Relaxed structures from a DFT study of a proton bound to O at the 180° domain wall on (100) in tetragonal BaTiO3

They can include metastable forms and reference structures, such as a clean host or a free molecule. Learned potentials proposed many of the starting structures, and made any amorphous part.

The defect with the wall at one place (Ba36HO108Ti36, charge +1), relaxed in r2SCAN+rVV10:
181
Lattice="8.3186 0 0 0 7.8106 0 -0.0004 0 35.1627" pbc="T T T"
Ba 4.146 0.02 0.004
Ba 8.306 0.02 0.004
O 2.067 1.972 0.003
O 6.226 1.972 0.002
Ba 4.146 3.925 0.004
Ba 8.306 3.925 0.004
O 2.066 5.877 0.003
O 6.226 5.877 0.002
O 2.113 0.02 1.956
O 6.272 0.019 1.956
O 0.102 1.972 1.961
Ti 1.931 1.973 1.957
O 4.262 1.972 1.961
Ti 6.09 1.973 1.957
O 2.113 3.925 1.956
O 6.273 3.925 1.956
O 0.102 5.878 1.961
Ti 1.93 5.878 1.956
O 4.262 5.878 1.961
Ti 6.09 5.878 1.955
Ba 4.082 0.02 3.907
Ba 8.242 0.02 3.907
O 2.107 1.972 3.914
O 6.266 1.972 3.915
Ba 4.082 3.925 3.907
Ba 8.242 3.925 3.907
O 2.107 5.878 3.915
O 6.266 5.878 3.915
Ti 6.079 5.878 5.849
O 2.101 0.02 5.868
O 6.26 0.019 5.869
O 0.097 1.972 5.864
Ti 1.92 1.972 5.854
O 4.256 1.972 5.863
Ti 6.08 1.973 5.854
O 2.101 3.925 5.868
O 6.26 3.925 5.869
O 0.096 5.878 5.864
Ti 1.92 5.878 5.852
O 4.256 5.878 5.864
Ba 4.076 0.021 7.809
Ba 8.236 0.02 7.809
O 2.104 1.973 7.823
O 6.263 1.972 7.823
Ba 4.076 3.924 7.809
Ba 8.236 3.924 7.809
O 2.103 5.878 7.824
O 6.261 5.878 7.824
Ti 1.916 5.877 9.749
Ti 6.075 5.878 9.743
O 2.098 0.019 9.778
O 6.256 0.018 9.778
O 0.093 1.972 9.768
Ti 1.917 1.972 9.752
O 4.253 1.972 9.771
Ti 6.078 1.972 9.753
O 2.098 3.926 9.778
O 6.256 3.926 9.778
O 0.092 5.878 9.769
O 4.251 5.878 9.77
Ba 4.074 0.021 11.71
Ba 8.236 0.019 11.709
O 2.098 1.973 11.733
O 6.269 1.972 11.73
Ba 4.074 3.923 11.71
Ba 8.236 3.924 11.709
O 2.095 5.879 11.738
O 6.258 5.878 11.735
Ti 6.077 5.876 13.635
O 2.092 0.019 13.687
O 6.262 0.016 13.687
O 0.085 1.972 13.68
Ti 1.911 1.97 13.655
O 4.262 1.972 13.667
Ti 6.094 1.97 13.654
O 2.092 3.928 13.687
O 6.262 3.929 13.687
O 0.085 5.877 13.686
Ti 1.909 5.876 13.651
O 4.248 5.878 13.679
Ba 4.083 0.046 15.583
Ba 8.245 0.024 15.629
O 2.109 1.975 15.632
O 6.267 1.973 15.636
Ba 4.084 3.895 15.582
Ba 8.246 3.916 15.629
O 2.071 5.88 15.666
O 6.229 5.878 15.652
Ti 6.011 5.874 17.527
O 2.112 0.017 17.587
O 6.222 0.007 17.575
O 0.113 1.973 17.583
Ti 1.95 1.962 17.574
O 4.246 1.973 17.576
Ti 6.072 1.969 17.573
O 2.113 3.938 17.588
O 6.222 3.94 17.574
O 0.043 5.879 17.571
Ti 2.151 5.867 17.587
O 4.15 5.878 17.592
H 7.962 5.877 18.453
O 2.126 1.975 19.536
O 6.269 1.973 19.529
O 2.08 5.881 19.511
O 6.391 5.878 19.468
Ba 4.115 0.043 19.564
Ba 8.29 0.123 19.592
Ba 8.29 3.819 19.591
Ba 4.116 3.898 19.565
O 4.31 5.878 21.436
O 2.131 0.018 21.485
O 6.294 0.026 21.474
O 0.129 1.972 21.508
Ti 1.982 1.97 21.531
O 4.259 1.972 21.5
Ti 6.099 1.971 21.522
O 2.13 3.93 21.485
O 6.294 3.919 21.473
O 0.108 5.878 21.477
Ti 1.931 5.876 21.503
Ti 6.141 5.877 21.492
O 2.089 1.973 23.44
O 6.231 1.972 23.433
O 2.08 5.878 23.426
O 6.244 5.877 23.415
Ba 4.16 0.006 23.455
Ba 8.315 0.022 23.464
Ba 4.16 3.939 23.455
Ba 8.315 3.922 23.464
O 2.027 0.02 25.387
O 6.184 0.017 25.383
Ti 2.216 1.973 25.425
O 4.044 1.972 25.403
Ti 6.362 1.974 25.424
O 8.193 1.972 25.402
O 2.027 3.924 25.387
O 6.184 3.926 25.383
Ti 2.207 5.879 25.42
O 4.038 5.878 25.4
Ti 6.368 5.879 25.42
O 8.198 5.877 25.4
O 2.03 1.972 27.345
O 6.186 1.972 27.344
O 2.028 5.877 27.343
O 6.19 5.877 27.34
Ba 0.053 0.021 27.361
Ba 4.213 0.019 27.362
Ba 0.053 3.925 27.361
Ba 4.213 3.927 27.362
O 2.03 0.019 29.3
O 6.19 0.019 29.298
Ti 2.212 1.974 29.321
O 4.035 1.972 29.306
Ti 6.37 1.973 29.321
O 8.194 1.972 29.305
O 2.03 3.924 29.3
O 6.19 3.925 29.298
Ti 2.211 5.879 29.319
O 4.035 5.878 29.305
Ti 6.371 5.879 29.32
O 8.194 5.878 29.305
Ba 0.05 0.021 31.264
Ba 4.209 0.02 31.263
O 2.025 1.972 31.254
O 6.184 1.972 31.253
Ba 0.05 3.925 31.264
Ba 4.209 3.926 31.263
O 2.025 5.877 31.253
O 6.185 5.877 31.252
O 2.02 0.019 33.212
O 6.179 0.019 33.212
Ti 2.202 1.973 33.217
O 4.031 1.972 33.209
Ti 6.361 1.974 33.218
O 8.189 1.972 33.209
O 2.02 3.925 33.212
O 6.179 3.925 33.212
Ti 2.202 5.879 33.216
O 4.031 5.878 33.209
Ti 6.361 5.879 33.217
O 8.189 5.878 33.209
